Relaxed structures from a DFT study of the Ta adatom on Si-terminated C40 TaSi2(10-11)

They can include metastable forms and reference structures, such as a clean host or a free molecule. Learned potentials proposed many of the starting structures, and made any amorphous part.

A slab (Si85Ta36), relaxed in r2SCAN with the first 55 atoms held:
121
Lattice="11.9415 -7.7528 0 11.9415 7.7528 0 0 0 24" pbc="T T F"
Ta 8.359 -5.366 6.5
Ta 13.136 -5.366 6.5
Si 1.253 -0.216 6.529
Si 6.03 -0.216 6.529
Si 10.806 -0.216 6.529
Si 15.583 -0.216 6.529
Si 20.36 -0.216 6.529
Ta 5.971 2.387 6.5
Ta 10.747 2.387 6.5
Ta 15.524 2.387 6.5
Si 7.165 -3.113 7.025
Si 11.941 -3.113 7.025
Si 16.718 -3.113 7.025
Si 9.553 4.639 7.025
Si 14.33 4.639 7.025
Si 3.523 -0.915 7.637
Si 8.3 -0.915 7.637
Si 13.077 -0.915 7.637
Si 17.853 -0.915 7.637
Si 10.688 6.838 7.637
Si 10.688 -6.12 7.695
Si 3.523 1.633 7.695
Si 8.3 1.633 7.695
Si 13.077 1.633 7.695
Si 17.853 1.633 7.695
Si 9.553 -3.922 8.307
Si 14.33 -3.922 8.307
Si 7.165 3.831 8.307
Si 11.941 3.831 8.307
Si 16.718 3.831 8.307
Si 13.195 -6.82 8.803
Ta 5.971 -1.669 8.832
Ta 10.747 -1.669 8.832
Ta 15.524 -1.669 8.832
Ta 20.301 -1.669 8.832
Si 6.03 0.933 8.803
Si 10.806 0.933 8.803
Si 15.583 0.933 8.803
Si 20.36 0.933 8.803
Ta 13.136 6.084 8.832
Ta 7.165 -4.621 9.415
Ta 11.941 -4.621 9.415
Ta 16.718 -4.621 9.415
Ta 9.553 3.132 9.415
Ta 14.33 3.131 9.415
Si 8.418 -2.423 10.027
Si 13.195 -2.423 10.027
Si 17.971 -2.423 10.027
Ta 3.583 0.179 9.999
Ta 8.359 0.179 9.999
Ta 13.136 0.179 9.999
Ta 17.912 0.179 9.999
Ta 22.689 0.179 9.999
Si 10.807 5.33 10.027
Si 15.583 5.33 10.027
Si 9.553 -5.312 10.495
Si 14.332 -5.314 10.506
Si 7.168 2.441 10.498
Si 11.93 2.446 10.507
Si 16.717 2.435 10.498
Si 5.929 -3.129 11.144
Si 10.704 -3.115 11.149
Si 15.489 -3.112 11.148
Si 13.098 4.628 11.144
Si 1.135 -0.595 11.192
Si 5.919 -0.597 11.218
Si 10.69 -0.581 11.227
Si 15.461 -0.584 11.217
Si 20.239 -0.595 11.222
Si 8.304 4.631 11.151
Si 11.949 -6.12 11.797
Si 4.76 1.601 11.846
Si 9.527 1.625 11.847
Si 14.298 1.623 11.838
Si 19.079 1.632 11.829
Ta 8.406 -3.911 12.329
Ta 13.168 -3.865 12.323
Ta 5.986 3.837 12.305
Ta 15.556 3.846 12.3
Ta 10.778 3.867 12.334
Si 3.645 -1.288 12.399
Si 8.39 -1.268 12.409
Si 17.929 -1.283 12.43
Si 13.158 -1.233 12.397
Si 10.819 6.481 12.366
Ta 2.384 0.95 12.89
Ta 7.137 0.997 12.925
Ta 16.683 0.979 12.924
Ta 21.488 0.962 12.887
Ta 11.891 1.012 12.96
Si 10.836 -4.614 13.41
Si 15.557 -4.579 13.447
Ta 6.003 -2.036 13.467
Ta 10.76 -2.03 13.494
Ta 15.524 -2.023 13.493
Ta 20.321 -1.991 13.508
Si 8.408 3.199 13.455
Si 13.212 3.201 13.463
Si 17.976 3.183 13.478
Ta 13.19 5.755 13.455
Si 12.042 -7.421 13.957
Si 4.816 0.195 14.049
Si 19.09 0.26 14.029
Si 9.533 0.211 14.059
Si 14.332 0.246 14.08
Si 13.113 -2.348 14.637
Si 8.272 -5.163 14.731
Si 17.923 -2.663 14.667
Si 8.376 -2.577 14.666
Si 5.904 2.59 14.747
Si 15.461 2.617 14.736
Si 10.963 5.08 14.708
Si 15.573 5.131 14.66
Ta 13.116 -4.957 14.834
Si 10.612 2.653 14.784
Si 21.517 -0.611 15.309
Si 3.567 1.735 15.392
Si 10.6 -6.134 15.45
Si 8.308 1.775 15.463
Si 13.122 1.811 15.452
Si 17.892 1.777 15.466

A slab (Si85Ta36), relaxed in r2SCAN with the first 55 atoms held:
121
Lattice="11.9415 -7.7528 0 11.9415 7.7528 0 0 0 24" pbc="T T F"
Ta 8.359 -5.366 6.5
Ta 13.136 -5.366 6.5
Si 1.253 -0.216 6.529
Si 6.03 -0.216 6.529
Si 10.806 -0.216 6.529
Si 15.583 -0.216 6.529
Si 20.36 -0.216 6.529
Ta 5.971 2.387 6.5
Ta 10.747 2.387 6.5
Ta 15.524 2.387 6.5
Si 7.165 -3.113 7.025
Si 11.941 -3.113 7.025
Si 16.718 -3.113 7.025
Si 9.553 4.639 7.025
Si 14.33 4.639 7.025
Si 3.523 -0.915 7.637
Si 8.3 -0.915 7.637
Si 13.077 -0.915 7.637
Si 17.853 -0.915 7.637
Si 10.688 6.838 7.637
Si 10.688 -6.12 7.695
Si 3.523 1.633 7.695
Si 8.3 1.633 7.695
Si 13.077 1.633 7.695
Si 17.853 1.633 7.695
Si 9.553 -3.922 8.307
Si 14.33 -3.922 8.307
Si 7.165 3.831 8.307
Si 11.941 3.831 8.307
Si 16.718 3.831 8.307
Si 13.195 -6.82 8.803
Ta 5.971 -1.669 8.832
Ta 10.747 -1.669 8.832
Ta 15.524 -1.669 8.832
Ta 20.301 -1.669 8.832
Si 6.03 0.933 8.803
Si 10.806 0.933 8.803
Si 15.583 0.933 8.803
Si 20.36 0.933 8.803
Ta 13.136 6.084 8.832
Ta 7.165 -4.621 9.415
Ta 11.941 -4.621 9.415
Ta 16.718 -4.621 9.415
Ta 9.553 3.132 9.415
Ta 14.33 3.131 9.415
Si 8.418 -2.423 10.027
Si 13.195 -2.423 10.027
Si 17.971 -2.423 10.027
Ta 3.583 0.179 9.999
Ta 8.359 0.179 9.999
Ta 13.136 0.179 9.999
Ta 17.912 0.179 9.999
Ta 22.689 0.179 9.999
Si 10.807 5.33 10.027
Si 15.583 5.33 10.027
Si 9.56 -5.316 10.495
Si 14.32 -5.312 10.519
Si 7.161 2.441 10.498
Si 11.942 2.447 10.482
Si 16.721 2.446 10.503
Si 10.693 -3.109 11.138
Si 15.489 -3.111 11.144
Si 8.311 4.628 11.141
Si 13.091 4.63 11.141
Si 5.93 -3.126 11.151
Si 1.118 -0.608 11.209
Si 5.919 -0.596 11.219
Si 10.69 -0.588 11.217
Si 15.479 -0.582 11.207
Si 20.245 -0.596 11.216
Si 11.947 -6.132 11.825
Si 4.753 1.605 11.846
Si 9.517 1.637 11.815
Si 14.318 1.64 11.82
Si 19.102 1.611 11.829
Ta 8.411 -3.91 12.309
Ta 5.994 3.844 12.314
Ta 15.556 3.846 12.328
Ta 10.768 3.85 12.304
Ta 13.163 -3.851 12.361
Si 3.638 -1.29 12.389
Si 8.389 -1.275 12.426
Si 17.942 -1.284 12.403
Si 13.209 -1.237 12.363
Si 10.783 6.478 12.409
Ta 2.37 0.93 12.902
Ta 7.125 0.992 12.931
Ta 11.92 0.995 12.87
Ta 16.71 0.987 12.907
Ta 21.476 0.981 12.929
Si 10.859 -4.588 13.405
Si 15.552 -4.592 13.435
Si 13.141 3.2 13.404
Ta 6.006 -2.037 13.49
Ta 10.759 -1.989 13.505
Ta 15.556 -2.015 13.478
Ta 20.316 -2.026 13.466
Si 8.414 3.189 13.461
Si 18.011 3.171 13.45
Ta 13.176 5.73 13.478
Si 11.999 -7.447 14.011
Si 4.809 0.196 14.047
Si 19.12 0.205 14.023
Si 9.534 0.278 14.01
Si 14.393 0.287 14.011
Si 10.8 5.214 14.642
Si 8.314 -5.133 14.734
Si 8.397 -2.666 14.681
Si 17.956 -2.613 14.671
Si 5.871 2.624 14.741
Si 10.617 2.636 14.717
Si 15.562 5.183 14.669
Si 13.255 -2.418 14.755
Si 15.787 2.653 14.805
Ta 13.145 -4.945 14.906
Si 11.845 -0.412 15.222
Si 10.742 -5.944 15.388
Si 3.583 1.743 15.402
Si 12.895 1.688 15.453
Si 8.336 1.785 15.467
Si 18.004 1.751 15.482

A slab (Si85Ta36), relaxed in r2SCAN with the first 55 atoms held:
121
Lattice="11.9415 -7.7528 0 11.9415 7.7528 0 0 0 24" pbc="T T F"
Ta 8.359 -5.366 6.5
Ta 13.136 -5.366 6.5
Si 1.253 -0.216 6.529
Si 6.03 -0.216 6.529
Si 10.806 -0.216 6.529
Si 15.583 -0.216 6.529
Si 20.36 -0.216 6.529
Ta 5.971 2.387 6.5
Ta 10.747 2.387 6.5
Ta 15.524 2.387 6.5
Si 7.165 -3.113 7.025
Si 11.941 -3.113 7.025
Si 16.718 -3.113 7.025
Si 9.553 4.639 7.025
Si 14.33 4.639 7.025
Si 3.523 -0.915 7.637
Si 8.3 -0.915 7.637
Si 13.077 -0.915 7.637
Si 17.853 -0.915 7.637
Si 10.688 6.838 7.637
Si 10.688 -6.12 7.695
Si 3.523 1.633 7.695
Si 8.3 1.633 7.695
Si 13.077 1.633 7.695
Si 17.853 1.633 7.695
Si 9.553 -3.922 8.307
Si 14.33 -3.922 8.307
Si 7.165 3.831 8.307
Si 11.941 3.831 8.307
Si 16.718 3.831 8.307
Si 13.195 -6.82 8.803
Ta 5.971 -1.669 8.832
Ta 10.747 -1.669 8.832
Ta 15.524 -1.669 8.832
Ta 20.301 -1.669 8.832
Si 6.03 0.933 8.803
Si 10.806 0.933 8.803
Si 15.583 0.933 8.803
Si 20.36 0.933 8.803
Ta 13.136 6.084 8.832
Ta 7.165 -4.621 9.415
Ta 11.941 -4.621 9.415
Ta 16.718 -4.621 9.415
Ta 9.553 3.132 9.415
Ta 14.33 3.131 9.415
Si 8.418 -2.423 10.027
Si 13.195 -2.423 10.027
Si 17.971 -2.423 10.027
Ta 3.583 0.179 9.999
Ta 8.359 0.179 9.999
Ta 13.136 0.179 9.999
Ta 17.912 0.179 9.999
Ta 22.689 0.179 9.999
Si 10.807 5.33 10.027
Si 15.583 5.33 10.027
Si 9.552 -5.316 10.499
Si 14.325 -5.315 10.518
Si 7.162 2.442 10.503
Si 11.938 2.44 10.495
Si 16.719 2.437 10.496
Si 5.928 -3.13 11.14
Si 10.699 -3.114 11.14
Si 8.318 4.63 11.147
Si 13.095 4.628 11.14
Si 15.476 -3.108 11.154
Si 1.126 -0.597 11.212
Si 5.92 -0.598 11.22
Si 10.686 -0.587 11.218
Si 15.466 -0.57 11.201
Si 20.237 -0.592 11.214
Si 11.94 -6.146 11.836
Si 4.763 1.598 11.831
Si 9.53 1.618 11.844
Si 14.301 1.629 11.835
Si 19.084 1.619 11.839
Ta 8.402 -3.909 12.317
Ta 13.145 -3.875 12.327
Ta 5.983 3.849 12.327
Ta 10.785 3.846 12.307
Ta 15.561 3.843 12.299
Si 3.623 -1.295 12.405
Si 8.394 -1.272 12.409
Si 17.954 -1.274 12.414
Si 13.187 -1.244 12.371
Si 10.785 6.476 12.405
Ta 2.371 0.944 12.93
Ta 7.141 0.998 12.921
Ta 11.909 0.992 12.924
Ta 16.693 0.983 12.916
Ta 21.462 0.969 12.929
Si 10.84 -4.599 13.404
Si 15.535 -4.558 13.442
Ta 6.01 -2.044 13.471
Ta 10.763 -2.012 13.475
Ta 15.568 -1.996 13.515
Ta 20.339 -2.019 13.477
Si 8.425 3.194 13.456
Si 13.197 3.2 13.451
Si 17.972 3.178 13.454
Ta 13.165 5.741 13.47
Si 11.98 -7.475 14.01
Si 4.842 0.185 14.021
Si 9.541 0.228 14.05
Si 19.1 0.228 14.046
Si 14.333 0.265 14.041
Si 13.105 -2.376 14.616
Si 8.396 -2.609 14.669
Si 18.016 -2.624 14.66
Si 5.936 2.597 14.747
Si 15.483 2.62 14.737
Si 15.557 5.142 14.654
Si 10.804 5.15 14.667
Si 8.275 -5.137 14.75
Si 10.702 2.636 14.75
Ta 13.098 -5.044 14.918
Si 10.668 -5.971 15.376
Si 3.569 1.699 15.377
Si 13.118 1.815 15.435
Si 17.889 1.779 15.441
Si 8.349 1.802 15.455
Si 15.001 -3.401 15.728

A slab (Si85Ta36), relaxed in r2SCAN with the first 55 atoms held:
121
Lattice="11.9415 -7.7528 0 11.9415 7.7528 0 0 0 24" pbc="T T F"
Ta 8.359 -5.366 6.5
Ta 13.136 -5.366 6.5
Si 1.253 -0.216 6.529
Si 6.03 -0.216 6.529
Si 10.806 -0.216 6.529
Si 15.583 -0.216 6.529
Si 20.36 -0.216 6.529
Ta 5.971 2.387 6.5
Ta 10.747 2.387 6.5
Ta 15.524 2.387 6.5
Si 7.165 -3.113 7.025
Si 11.941 -3.113 7.025
Si 16.718 -3.113 7.025
Si 9.553 4.639 7.025
Si 14.33 4.639 7.025
Si 3.523 -0.915 7.637
Si 8.3 -0.915 7.637
Si 13.077 -0.915 7.637
Si 17.853 -0.915 7.637
Si 10.688 6.838 7.637
Si 10.688 -6.12 7.695
Si 3.523 1.633 7.695
Si 8.3 1.633 7.695
Si 13.077 1.633 7.695
Si 17.853 1.633 7.695
Si 9.553 -3.922 8.307
Si 14.33 -3.922 8.307
Si 7.165 3.831 8.307
Si 11.941 3.831 8.307
Si 16.718 3.831 8.307
Si 13.195 -6.82 8.803
Ta 5.971 -1.669 8.832
Ta 10.747 -1.669 8.832
Ta 15.524 -1.669 8.832
Ta 20.301 -1.669 8.832
Si 6.03 0.933 8.803
Si 10.806 0.933 8.803
Si 15.583 0.933 8.803
Si 20.36 0.933 8.803
Ta 13.136 6.084 8.832
Ta 7.165 -4.621 9.415
Ta 11.941 -4.621 9.415
Ta 16.718 -4.621 9.415
Ta 9.553 3.132 9.415
Ta 14.33 3.131 9.415
Si 8.418 -2.423 10.027
Si 13.195 -2.423 10.027
Si 17.971 -2.423 10.027
Ta 3.583 0.179 9.999
Ta 8.359 0.179 9.999
Ta 13.136 0.179 9.999
Ta 17.912 0.179 9.999
Ta 22.689 0.179 9.999
Si 10.807 5.33 10.027
Si 15.583 5.33 10.027
Si 9.55 -5.305 10.496
Si 14.336 -5.313 10.482
Si 11.939 2.443 10.491
Si 16.712 2.439 10.502
Si 7.146 2.454 10.517
Si 10.69 -3.128 11.135
Si 15.469 -3.093 11.103
Si 13.101 4.632 11.143
Si 8.309 4.65 11.145
Si 5.926 -3.153 11.16
Si 1.145 -0.598 11.206
Si 5.912 -0.631 11.227
Si 10.697 -0.605 11.215
Si 15.447 -0.578 11.195
Si 20.252 -0.576 11.203
Si 11.963 -6.134 11.815
Si 9.572 1.589 11.784
Si 14.293 1.628 11.838
Si 4.828 1.595 11.87
Si 19.079 1.626 11.853
Ta 8.382 -3.915 12.33
Ta 13.15 -3.885 12.276
Si 17.971 -1.266 12.275
Ta 15.568 3.838 12.337
Ta 10.786 3.856 12.308
Si 3.631 -1.278 12.439
Si 8.39 -1.303 12.382
Si 13.14 -1.254 12.378
Ta 6.003 3.896 12.418
Si 10.813 6.475 12.382
Ta 21.535 0.989 12.848
Ta 7.197 0.92 12.888
Ta 16.64 0.936 12.926
Ta 2.376 0.974 12.919
Ta 11.899 1.006 12.925
Si 15.504 -4.574 13.209
Si 8.453 3.143 13.309
Si 10.835 -4.57 13.446
Ta 15.486 -1.997 13.445
Ta 6.003 -2.075 13.497
Ta 10.767 -2.04 13.469
Ta 20.348 -1.991 13.506
Si 17.951 3.112 13.544
Si 13.205 3.199 13.46
Ta 13.165 5.731 13.469
Si 11.974 -7.539 14.017
Si 4.818 0.242 14.033
Si 9.579 0.196 13.991
Si 14.258 0.22 14.036
Si 19.458 0.453 14.168
Si 13.126 -2.608 14.639
Si 10.827 5.144 14.65
Si 13.122 -5.099 14.728
Si 8.398 -2.576 14.677
Si 10.634 2.634 14.746
Si 15.569 5.128 14.697
Si 8.616 -5.106 14.809
Ta 17.829 -1.341 14.821
Si 15.389 2.597 14.753
Si 16.709 -3.785 15.034
Si 7.134 4.069 15.087
Si 8.359 1.871 15.349
Si 17.542 1.291 15.43
Si 13.063 1.781 15.431
Si 3.505 1.854 15.414
Si 10.871 -5.981 15.473

A slab (Si85Ta36), relaxed in r2SCAN with the first 55 atoms held:
121
Lattice="11.9415 -7.7528 0 11.9415 7.7528 0 0 0 24" pbc="T T F"
Ta 8.359 -5.366 6.5
Ta 13.136 -5.366 6.5
Si 1.253 -0.216 6.529
Si 6.03 -0.216 6.529
Si 10.806 -0.216 6.529
Si 15.583 -0.216 6.529
Si 20.36 -0.216 6.529
Ta 5.971 2.387 6.5
Ta 10.747 2.387 6.5
Ta 15.524 2.387 6.5
Si 7.165 -3.113 7.025
Si 11.941 -3.113 7.025
Si 16.718 -3.113 7.025
Si 9.553 4.639 7.025
Si 14.33 4.639 7.025
Si 3.523 -0.915 7.637
Si 8.3 -0.915 7.637
Si 13.077 -0.915 7.637
Si 17.853 -0.915 7.637
Si 10.688 6.838 7.637
Si 10.688 -6.12 7.695
Si 3.523 1.633 7.695
Si 8.3 1.633 7.695
Si 13.077 1.633 7.695
Si 17.853 1.633 7.695
Si 9.553 -3.922 8.307
Si 14.33 -3.922 8.307
Si 7.165 3.831 8.307
Si 11.941 3.831 8.307
Si 16.718 3.831 8.307
Si 13.195 -6.82 8.803
Ta 5.971 -1.669 8.832
Ta 10.747 -1.669 8.832
Ta 15.524 -1.669 8.832
Ta 20.301 -1.669 8.832
Si 6.03 0.933 8.803
Si 10.806 0.933 8.803
Si 15.583 0.933 8.803
Si 20.36 0.933 8.803
Ta 13.136 6.084 8.832
Ta 7.165 -4.621 9.415
Ta 11.941 -4.621 9.415
Ta 16.718 -4.621 9.415
Ta 9.553 3.132 9.415
Ta 14.33 3.131 9.415
Si 8.418 -2.423 10.027
Si 13.195 -2.423 10.027
Si 17.971 -2.423 10.027
Ta 3.583 0.179 9.999
Ta 8.359 0.179 9.999
Ta 13.136 0.179 9.999
Ta 17.912 0.179 9.999
Ta 22.689 0.179 9.999
Si 10.807 5.33 10.027
Si 15.583 5.33 10.027
Si 9.539 -5.311 10.506
Si 14.332 -5.316 10.508
Si 7.152 2.44 10.497
Si 16.713 2.438 10.505
Si 11.949 2.452 10.492
Si 5.908 -3.125 11.115
Si 10.69 -3.118 11.137
Si 13.09 4.642 11.149
Si 15.476 -3.14 11.155
Si 1.127 -0.589 11.205
Si 5.922 -0.587 11.206
Si 10.71 -0.576 11.197
Si 15.47 -0.605 11.219
Si 20.231 -0.601 11.23
Si 8.302 4.617 11.151
Si 9.55 1.642 11.803
Si 14.339 1.63 11.828
Si 19.078 1.615 11.84
Si 11.883 -6.131 11.851
Si 4.742 1.517 11.992
Ta 8.358 -3.876 12.317
Ta 13.145 -3.902 12.315
Si 8.443 -1.27 12.335
Ta 5.973 3.808 12.339
Ta 10.791 3.849 12.321
Ta 15.566 3.877 12.325
Si 13.183 -1.272 12.399
Si 17.939 -1.298 12.411
Si 3.676 -1.216 12.42
Si 10.764 6.479 12.4
Ta 2.272 0.972 12.936
Ta 7.185 0.952 12.89
Ta 11.964 1.014 12.877
Ta 16.694 0.971 12.93
Ta 21.433 0.996 12.944
Si 10.758 -4.541 13.433
Ta 6.052 -2.014 13.432
Si 8.374 3.184 13.43
Si 13.221 3.216 13.448
Si 17.96 3.182 13.431
Si 15.552 -4.622 13.514
Ta 15.556 -2.052 13.485
Ta 20.323 -2.056 13.494
Ta 10.778 -2.003 13.461
Ta 13.176 5.774 13.479
Si 9.679 0.272 13.927
Si 11.873 -7.518 14.043
Si 14.352 0.214 14.033
Si 19.092 0.198 14.051
Ta 4.602 0.159 14.529
Si 13.154 -2.558 14.638
Si 15.599 5.244 14.616
Si 12.924 -5.043 14.74
Si 17.956 -2.659 14.688
Si 8.53 -2.599 14.694
Si 10.804 5.164 14.666
Si 8.258 -5.07 14.787
Si 6.031 2.448 14.848
Si 10.869 2.589 14.778
Si 15.528 2.647 14.764
Si 6.993 -0.366 15.305
Si 10.678 -5.951 15.439
Si 8.36 1.655 15.434
Si 13.184 1.793 15.437
Si 17.886 1.794 15.441
Si 3.05 1.848 15.486

A slab (Si85Ta36), relaxed in r2SCAN with the first 55 atoms held:
121
Lattice="11.9415 -7.7528 0 11.9415 7.7528 0 0 0 24" pbc="T T F"
Ta 8.359 -5.366 6.5
Ta 13.136 -5.366 6.5
Si 1.253 -0.216 6.529
Si 6.03 -0.216 6.529
Si 10.806 -0.216 6.529
Si 15.583 -0.216 6.529
Si 20.36 -0.216 6.529
Ta 5.971 2.387 6.5
Ta 10.747 2.387 6.5
Ta 15.524 2.387 6.5
Si 7.165 -3.113 7.025
Si 11.941 -3.113 7.025
Si 16.718 -3.113 7.025
Si 9.553 4.639 7.025
Si 14.33 4.639 7.025
Si 3.523 -0.915 7.637
Si 8.3 -0.915 7.637
Si 13.077 -0.915 7.637
Si 17.853 -0.915 7.637
Si 10.688 6.838 7.637
Si 10.688 -6.12 7.695
Si 3.523 1.633 7.695
Si 8.3 1.633 7.695
Si 13.077 1.633 7.695
Si 17.853 1.633 7.695
Si 9.553 -3.922 8.307
Si 14.33 -3.922 8.307
Si 7.165 3.831 8.307
Si 11.941 3.831 8.307
Si 16.718 3.831 8.307
Si 13.195 -6.82 8.803
Ta 5.971 -1.669 8.832
Ta 10.747 -1.669 8.832
Ta 15.524 -1.669 8.832
Ta 20.301 -1.669 8.832
Si 6.03 0.933 8.803
Si 10.806 0.933 8.803
Si 15.583 0.933 8.803
Si 20.36 0.933 8.803
Ta 13.136 6.084 8.832
Ta 7.165 -4.621 9.415
Ta 11.941 -4.621 9.415
Ta 16.718 -4.621 9.415
Ta 9.553 3.132 9.415
Ta 14.33 3.131 9.415
Si 8.418 -2.423 10.027
Si 13.195 -2.423 10.027
Si 17.971 -2.423 10.027
Ta 3.583 0.179 9.999
Ta 8.359 0.179 9.999
Ta 13.136 0.179 9.999
Ta 17.912 0.179 9.999
Ta 22.689 0.179 9.999
Si 10.807 5.33 10.027
Si 15.583 5.33 10.027
Si 9.55 -5.316 10.495
Si 14.323 -5.317 10.494
Si 7.147 2.448 10.531
Si 11.942 2.441 10.494
Si 16.715 2.435 10.494
Si 5.926 -3.131 11.138
Si 10.69 -3.121 11.135
Si 15.465 -3.115 11.139
Si 8.303 4.625 11.148
Si 13.096 4.626 11.142
Si 1.131 -0.596 11.206
Si 5.92 -0.602 11.22
Si 10.69 -0.59 11.218
Si 15.463 -0.575 11.199
Si 20.236 -0.584 11.196
Si 11.907 -6.143 11.843
Si 9.534 1.616 11.849
Si 14.305 1.623 11.841
Si 19.081 1.623 11.831
Si 4.776 1.604 11.854
Ta 8.385 -3.906 12.298
Ta 13.132 -3.894 12.287
Ta 15.569 3.842 12.305
Ta 10.787 3.85 12.306
Si 3.623 -1.282 12.401
Si 8.404 -1.287 12.419
Si 13.164 -1.278 12.421
Si 17.953 -1.264 12.375
Ta 5.987 3.872 12.421
Si 10.805 6.482 12.382
Ta 2.333 0.941 12.92
Ta 7.152 0.969 12.938
Ta 11.923 0.991 12.915
Ta 16.69 0.979 12.915
Ta 21.456 0.969 12.914
Si 15.493 -4.589 13.322
Si 10.779 -4.576 13.434
Ta 20.378 -1.987 13.449
Ta 6.005 -2.033 13.471
Ta 10.784 -2.035 13.474
Ta 15.551 -2.033 13.49
Si 8.447 3.202 13.515
Si 13.214 3.198 13.456
Si 17.973 3.18 13.454
Ta 13.168 5.736 13.468
Si 11.907 -7.558 14.04
Si 9.598 0.212 14.036
Si 14.331 0.233 14.024
Si 19.103 0.239 14.028
Si 4.81 0.178 14.054
Si 10.81 5.158 14.649
Si 8.3 -5.129 14.736
Si 13.004 -5.145 14.703
Si 13.209 -2.674 14.698
Si 8.403 -2.615 14.666
Si 10.771 2.628 14.74
Si 15.492 2.617 14.742
Si 15.559 5.128 14.663
Si 18.282 -2.475 14.774
Si 6.186 2.439 14.854
Si 3.382 1.706 15.315
Si 10.715 -5.977 15.424
Si 13.142 1.791 15.439
Si 17.899 1.793 15.447
Ta 16.356 -3.743 15.502
Si 8.504 1.751 15.504

A slab (Si85Ta36), relaxed in r2SCAN with the first 55 atoms held:
121
Lattice="11.9415 -7.7528 0 11.9415 7.7528 0 0 0 24" pbc="T T F"
Ta 8.359 -5.366 6.5
Ta 13.136 -5.366 6.5
Si 1.253 -0.216 6.529
Si 6.03 -0.216 6.529
Si 10.806 -0.216 6.529
Si 15.583 -0.216 6.529
Si 20.36 -0.216 6.529
Ta 5.971 2.387 6.5
Ta 10.747 2.387 6.5
Ta 15.524 2.387 6.5
Si 7.165 -3.113 7.025
Si 11.941 -3.113 7.025
Si 16.718 -3.113 7.025
Si 9.553 4.639 7.025
Si 14.33 4.639 7.025
Si 3.523 -0.915 7.637
Si 8.3 -0.915 7.637
Si 13.077 -0.915 7.637
Si 17.853 -0.915 7.637
Si 10.688 6.838 7.637
Si 10.688 -6.12 7.695
Si 3.523 1.633 7.695
Si 8.3 1.633 7.695
Si 13.077 1.633 7.695
Si 17.853 1.633 7.695
Si 9.553 -3.922 8.307
Si 14.33 -3.922 8.307
Si 7.165 3.831 8.307
Si 11.941 3.831 8.307
Si 16.718 3.831 8.307
Si 13.195 -6.82 8.803
Ta 5.971 -1.669 8.832
Ta 10.747 -1.669 8.832
Ta 15.524 -1.669 8.832
Ta 20.301 -1.669 8.832
Si 6.03 0.933 8.803
Si 10.806 0.933 8.803
Si 15.583 0.933 8.803
Si 20.36 0.933 8.803
Ta 13.136 6.084 8.832
Ta 7.165 -4.621 9.415
Ta 11.941 -4.621 9.415
Ta 16.718 -4.621 9.415
Ta 9.553 3.132 9.415
Ta 14.33 3.131 9.415
Si 8.418 -2.423 10.027
Si 13.195 -2.423 10.027
Si 17.971 -2.423 10.027
Ta 3.583 0.179 9.999
Ta 8.359 0.179 9.999
Ta 13.136 0.179 9.999
Ta 17.912 0.179 9.999
Ta 22.689 0.179 9.999
Si 10.807 5.33 10.027
Si 15.583 5.33 10.027
Si 9.557 -5.314 10.511
Si 14.332 -5.316 10.509
Si 7.165 2.445 10.497
Si 11.94 2.441 10.493
Si 16.717 2.435 10.497
Si 5.929 -3.127 11.136
Si 10.695 -3.105 11.143
Si 8.319 4.632 11.148
Si 13.096 4.626 11.147
Si 15.49 -3.114 11.152
Si 1.118 -0.604 11.205
Si 5.919 -0.597 11.212
Si 10.687 -0.568 11.203
Si 15.458 -0.591 11.221
Si 20.244 -0.588 11.225
Si 11.955 -6.142 11.813
Si 4.766 1.606 11.842
Si 9.525 1.624 11.839
Si 14.301 1.623 11.839
Si 19.087 1.614 11.846
Ta 8.397 -3.897 12.313
Ta 13.179 -3.892 12.335
Ta 6.003 3.845 12.323
Ta 10.787 3.843 12.304
Ta 15.563 3.84 12.304
Si 3.633 -1.3 12.406
Si 8.378 -1.264 12.402
Si 13.137 -1.259 12.376
Si 17.928 -1.28 12.417
Si 10.776 6.475 12.422
Ta 2.391 0.932 12.892
Ta 7.145 0.999 12.906
Ta 11.905 1.005 12.916
Ta 16.685 0.976 12.93
Ta 21.485 0.994 12.944
Si 10.888 -4.564 13.43
Si 17.969 3.176 13.443
Si 15.578 -4.593 13.453
Ta 5.995 -2.039 13.464
Ta 10.728 -2.009 13.492
Ta 15.516 -2.031 13.505
Ta 20.318 -2.018 13.486
Si 8.429 3.2 13.452
Si 13.198 3.203 13.455
Ta 13.172 5.751 13.472
Si 12.037 -7.418 14.006
Si 4.844 0.194 14.027
Si 9.539 0.235 14.049
Si 14.314 0.245 14.041
Si 19.106 0.218 14.058
Si 13.119 -2.424 14.621
Si 8.258 -5.099 14.744
Si 8.355 -2.611 14.663
Si 17.942 -2.601 14.664
Si 5.952 2.589 14.749
Si 10.7 2.638 14.744
Si 15.468 2.624 14.747
Si 15.555 5.14 14.66
Si 10.793 5.161 14.662
Ta 13.24 -5.04 14.907
Si 10.734 -5.969 15.401
Si 3.671 1.714 15.419
Si 8.339 1.805 15.437
Si 13.109 1.81 15.439
Si 17.891 1.79 15.442
Si 11.221 -3.377 15.805
